Relaxed point defects in Ir2Pb3Te3 (R-3)

Each is one defect in a periodic cell, named by the atoms that it adds and removes. Nearby atoms may have rearranged, and its site needn't be the most stable one. Unless it was free, the lattice is the bulk crystal's, which may come from another functional.

One interstitial H atom (HIr16Pb24Te24, charge -1), relaxed in r2SCAN+rVV10:
65
Lattice="6.7582 -3.9018 10.988 -6.7582 -3.9018 10.988 0 -7.8037 -10.988" pbc="T T T"
Ir 0.002 -7.809 -6.803
Te -1.316 -9.732 -5.532
Te -1.011 -5.716 -5.532
Pb -3.258 -8.424 -3.646
Pb 1.09 -4.703 -3.637
Pb 1.741 -9.898 -3.423
H 0.445 -8.546 -2.874
Pb -1.109 -10.895 -1.893
Pb 3.265 -7.155 -1.881
Pb -2.166 -5.299 -1.9
Ir -3.398 -9.717 -1.27
Ir 0.023 -3.908 -1.291
Ir 3.349 -9.751 -1.237
Te 1.019 -9.912 0.044
Te -2.316 -7.631 -0.028
Te 1.282 -5.878 -0.033
Te -3.407 -10.973 1.044
Te -1.04 -3.261 1.031
Te 4.463 -9.16 1.061
Ir -0.008 -7.798 1.26
Pb 4.583 -11.711 2.608
Pb -5.68 -9.795 2.616
Pb 1.117 -1.884 2.616
Pb -1.084 -9.71 2.832
Pb 2.171 -7.792 2.833
Pb -1.083 -5.902 2.847
Ir 0.027 -11.712 4.211
Ir -3.397 -5.868 4.203
Ir 3.368 -5.844 4.207
Te 2.3 -10.337 4.403
Te -3.353 -8.529 4.401
Te 1.06 -4.505 4.443
Te -4.416 -11.858 5.436
Te -1.048 -11.084 6.531
Te 3.348 -7.06 6.536
Te -2.323 -5.271 6.536
Ir -3.365 -9.773 6.72
Ir 3.403 -9.728 6.725
Ir -0.076 -3.897 6.731
Pb 1.107 -9.69 8.108
Pb -2.175 -7.808 8.107
Pb 1.073 -5.865 8.114
Pb -1.179 -13.753 8.282
Pb 5.676 -5.798 8.307
Pb -4.593 -3.876 8.331
Ir 0.008 -7.802 9.68
Te 1.011 -12.351 9.888
Te -4.459 -6.43 9.894
Te 3.391 -4.604 9.874
Te -1.286 -9.709 10.99
Te 2.312 -7.95 10.963
Te -1.007 -5.715 10.962
Ir -0.022 -11.685 12.223
Ir 3.393 -5.861 12.198
Ir -3.356 -5.834 12.219
Pb 2.175 -10.298 12.824
Pb -3.272 -8.432 12.839
Pb 1.092 -4.683 12.842
Pb -1.087 -10.925 14.586
Pb 3.268 -7.165 14.575
Pb -2.135 -5.355 14.583
Te -2.303 -7.64 16.425
Te 1.294 -5.878 16.442
Te 1.022 -9.901 16.461
Ir 0.013 -7.803 17.717

One interstitial H atom (HIr32Pb48Te48, charge +1), relaxed in r2SCAN+rVV10:
129
Lattice="0 0 -16.482 -13.5164 7.8037 -5.494 13.5164 7.8037 -5.494" pbc="T T T"
Pb 1.151 13.526 -24.773
Pb -3.53 12.313 -23.847
Ir -3.401 9.727 -23.236
Ir 10.123 9.732 -23.23
Ir 3.378 9.769 -23.239
Te 1.038 10.999 -23.009
Te -5.743 9.625 -21.985
Te 7.779 9.625 -21.979
Te 4.444 11.856 -21.976
Te -1.292 13.674 -22.002
Te -10.146 8.523 -20.905
Te 3.359 8.531 -20.908
Te -2.32 10.346 -20.911
Ir -0.025 11.705 -20.722
Ir 6.754 11.702 -20.703
Pb -5.663 7.039 -20.108
Pb 7.803 7.024 -20.121
Pb 2.165 13.095 -20.111
H 13.514 7.801 -19.503
Pb 1.093 5.914 -19.332
Pb -2.181 7.784 -19.334
Pb 11.14 7.842 -19.274
Pb 1.074 9.696 -19.332
Pb -7.814 9.8 -19.137
Pb 5.672 9.815 -19.122
Pb -4.579 11.722 -19.125
Pb -3.503 4.519 -18.353
Pb -8.903 6.402 -18.351
Pb 4.579 6.412 -18.346
Pb -1.083 12.467 -18.348
Ir -0.002 7.805 -17.753
Ir 3.367 1.97 -17.737
Ir -6.726 7.801 -17.739
Ir 6.773 7.801 -17.741
Ir 3.359 13.642 -17.749
Te 1.044 3.269 -17.534
Te -4.439 9.164 -17.544
Te 9.014 9.205 -17.514
Te 3.394 10.98 -17.544
Te 4.44 4.057 -16.48
Te -5.462 5.826 -16.485
Te 8.047 5.832 -16.483
Te -1.294 5.879 -16.477
Te -11.201 7.649 -16.51
Te 2.313 7.665 -16.488
Te -1.017 9.884 -16.471
Te 1.019 13.531 -16.489
Te -2.309 2.555 -15.414
Te -7.804 8.433 -15.419
Te 5.707 8.441 -15.417
Te -3.393 12.441 -15.419
Ir -0.018 3.926 -15.212
Ir 6.757 3.903 -15.211
Ir -10.132 9.73 -15.224
Ir 3.385 9.738 -15.215
Ir -3.361 9.778 -15.219
Pb 2.176 5.333 -14.624
Pb -3.256 7.187 -14.61
Pb 10.269 7.179 -14.616
Pb 1.087 10.953 -14.61
Pb 1.223 2.03 -13.788
Pb -5.657 9.819 -13.841
Pb 7.865 9.815 -13.833
Pb 4.58 11.695 -13.837
Pb -4.575 3.941 -13.649
Pb -7.86 5.786 -13.631
Pb 5.662 5.796 -13.635
Pb -1.074 13.72 -13.618
Pb -1.089 4.691 -12.856
Pb -10.268 8.429 -12.859
Pb 3.252 8.437 -12.853
Pb -2.167 10.323 -12.857
Ir 0 -0.001 -12.397
Ir 10.136 5.873 -12.255
Ir -6.758 11.701 -12.26
Ir 3.365 5.841 -12.25
Ir -3.39 5.881 -12.25
Ir 0.024 11.71 -12.237
Te 3.463 3.197 -12.024
Te -5.716 7.171 -12.05
Te 7.813 7.165 -12.047
Te 2.319 13.064 -12.042
Te -1.022 2.075 -11.008
Te 1.023 5.727 -10.996
Te -2.315 7.963 -10.99
Te 11.203 7.958 -10.988
Te 1.293 9.734 -10.986
Te -8.056 9.775 -10.983
Te 5.48 9.767 -10.993
Te -4.448 11.546 -10.984
Te -3.393 4.635 -9.923
Te -9.079 6.445 -9.927
Te 4.446 6.444 -9.921
Te -1.062 12.34 -9.919
Ir -3.359 1.966 -9.731
Ir -6.787 7.801 -9.728
Ir 0 7.8 -9.716
Ir 6.739 7.799 -9.726
Ir 13.515 7.802 -9.713
Ir -3.398 13.626 -9.714
Pb 1.085 3.134 -9.125
Pb -4.595 9.183 -9.117
Pb 8.934 9.184 -9.115
Pb 3.54 11.054 -9.128
Pb -5.683 5.788 -8.354
Pb 7.839 5.785 -8.35
Pb 4.576 3.88 -8.339
Pb -1.123 9.678 -8.154
Pb -1.075 5.913 -8.131
Pb -11.34 7.819 -8.131
Pb 2.183 7.811 -8.141
Pb -2.17 2.509 -7.363
Pb -7.852 8.564 -7.361
Pb 5.679 8.557 -7.355
Ir -6.753 3.899 -6.766
Ir 0.021 3.896 -6.758
Te 2.311 5.254 -6.555
Te -3.363 7.063 -6.559
Te 10.153 7.066 -6.55
Te 1.291 1.926 -5.495
Te -4.441 3.739 -5.491
Te -7.77 5.974 -5.486
Te 5.723 5.967 -5.494
Te -1.047 4.528 -4.434
Ir -3.369 5.825 -4.231
Ir -10.1 5.853 -4.221
Ir 3.39 5.867 -4.228
Pb 3.497 3.273 -3.62
Pb -1.099 1.88 -2.636
